Relaxed structures: Sn5Te7

In Sn5Te7, one Te atom in 21 (site 1 of 4) was replaced by P or Br. All runs used one cell of 36 atoms, in which the atoms and the lattice relaxed.

Sn5Te7 (P-3m1), relaxed in r2SCAN+rVV10 (our DFT code):
{"group": "P-3m1", "cell": {"a": 4.272, "c": 24.091}, "sites": [["Sn", "1a", 0, 0, 0], ["Sn", "2d", "1/3", "2/3", 0.1608], ["Sn", "2d", "1/3", "2/3", 0.4196], ["Te", "1b", 0, 0, 0.5], ["Te", "2c", 0, 0, 0.2284], ["Te", "2d", "1/3", "2/3", 0.6487], ["Te", "2d", "1/3", "2/3", 0.9244]]}

Sn5Te7 (P-3m1), relaxed in rVV10 (our DFT code):
{"group": "P-3m1", "cell": {"a": 4.408, "c": 23.795}, "sites": [["Sn", "1a", 0, 0, 0], ["Sn", "2d", "1/3", "2/3", 0.166], ["Sn", "2d", "1/3", "2/3", 0.4165], ["Te", "1b", 0, 0, 0.5], ["Te", "2c", 0, 0, 0.2357], ["Te", "2d", "1/3", "2/3", 0.6541], ["Te", "2d", "1/3", "2/3", 0.9225]]}

Sn5Te7 (P-3m1), relaxed in LDA (CP2K):
{"group": "P-3m1", "cell": {"a": 4.258, "c": 23.139}, "sites": [["Sn", "1a", 0, 0, 0], ["Sn", "2d", "1/3", "2/3", 0.1643], ["Sn", "2d", "1/3", "2/3", 0.4174], ["Te", "1b", 0, 0, 0.5], ["Te", "2c", 0, 0, 0.2343], ["Te", "2d", "1/3", "2/3", 0.6535], ["Te", "2d", "1/3", "2/3", 0.9228]]}

P substituting for Te (site 1 of 4) in Sn5Te7 (P-3m1), 1 in 21, relaxed in r2SCAN+rVV10 (our DFT code):
{"group": "P-31m", "cell": {"a": 7.363, "c": 23.96}, "sites": [["P", "1b", 0, 0, 0.5], ["Sn", "1a", 0, 0, 0], ["Sn", "2c", "1/3", "2/3", 0], ["Sn", "6k", 0, 0.3107, 0.4264], ["Sn", "6k", 0, 0.3325, 0.1626], ["Te", "2d", "1/3", "2/3", 0.5], ["Te", "2e", 0, 0, 0.2314], ["Te", "4h", "1/3", "2/3", 0.2307], ["Te", "6k", 0, 0.3334, 0.9236], ["Te", "6k", 0, 0.3422, 0.6428]]}

P substituting for Te (site 1 of 4) in Sn5Te7 (P-3m1), 1 in 21, relaxed in rVV10 (our DFT code):
{"group": "P-31m", "cell": {"a": 7.594, "c": 23.609}, "sites": [["P", "1b", 0, 0, 0.5], ["Sn", "1a", 0, 0, 0], ["Sn", "2c", "1/3", "2/3", 0], ["Sn", "6k", 0, 0.3102, 0.4232], ["Sn", "6k", 0, 0.332, 0.1683], ["Te", "2d", "1/3", "2/3", 0.5], ["Te", "2e", 0, 0, 0.2397], ["Te", "4h", "1/3", "2/3", 0.2387], ["Te", "6k", 0, 0.3331, 0.9214], ["Te", "6k", 0, 0.3425, 0.6487]]}

P substituting for Te (site 1 of 4) in Sn5Te7 (P-3m1), 1 in 21, relaxed in LDA (CP2K):
{"group": "P-31m", "cell": {"a": 7.325, "c": 23.035}, "sites": [["P", "1b", 0, 0, 0.5], ["Sn", "1a", 0, 0, 0], ["Sn", "2c", "1/3", "2/3", 0], ["Sn", "6k", 0, 0.3103, 0.4243], ["Sn", "6k", 0, 0.332, 0.1663], ["Te", "2d", "1/3", "2/3", 0.5], ["Te", "2e", 0, 0, 0.2379], ["Te", "4h", "1/3", "2/3", 0.2368], ["Te", "6k", 0, 0.3333, 0.9218], ["Te", "6k", 0, 0.3422, 0.6478]]}

Br substituting for Te (site 1 of 4) in Sn5Te7 (P-3m1), 1 in 21, relaxed in r2SCAN+rVV10 (our DFT code):
{"group": "P-31m", "cell": {"a": 7.413, "c": 24.136}, "sites": [["Br", "1b", 0, 0, 0.5], ["Sn", "1a", 0, 0, 0], ["Sn", "2c", "1/3", "2/3", 0], ["Sn", "6k", 0, 0.334, 0.1603], ["Sn", "6k", 0, 0.344, 0.4171], ["Te", "2d", "1/3", "2/3", 0.5], ["Te", "2e", 0, 0, 0.2267], ["Te", "4h", "1/3", "2/3", 0.2282], ["Te", "6k", 0, 0.3289, 0.65], ["Te", "6k", 0, 0.3329, 0.9246]]}

Br substituting for Te (site 1 of 4) in Sn5Te7 (P-3m1), 1 in 21, relaxed in rVV10 (our DFT code):
{"group": "P-31m", "cell": {"a": 7.642, "c": 23.876}, "sites": [["Br", "1b", 0, 0, 0.5], ["Sn", "1a", 0, 0, 0], ["Sn", "2c", "1/3", "2/3", 0], ["Sn", "6k", 0, 0.3344, 0.1654], ["Sn", "6k", 0, 0.3428, 0.4149], ["Te", "2d", "1/3", "2/3", 0.5], ["Te", "2e", 0, 0, 0.233], ["Te", "4h", "1/3", "2/3", 0.2354], ["Te", "6k", 0, 0.3304, 0.6542], ["Te", "6k", 0, 0.3328, 0.9226]]}

Br substituting for Te (site 1 of 4) in Sn5Te7 (P-3m1), 1 in 21, relaxed in LDA (CP2K):
{"group": "P-31m", "cell": {"a": 7.383, "c": 23.195}, "sites": [["Br", "1b", 0, 0, 0.5], ["Sn", "1a", 0, 0, 0], ["Sn", "2c", "1/3", "2/3", 0], ["Sn", "6k", 0, 0.3343, 0.1638], ["Sn", "6k", 0, 0.3427, 0.4158], ["Te", "2d", "1/3", "2/3", 0.5], ["Te", "2e", 0, 0, 0.2319], ["Te", "4h", "1/3", "2/3", 0.2341], ["Te", "6k", 0, 0.3304, 0.6538], ["Te", "6k", 0, 0.3328, 0.9228]]}
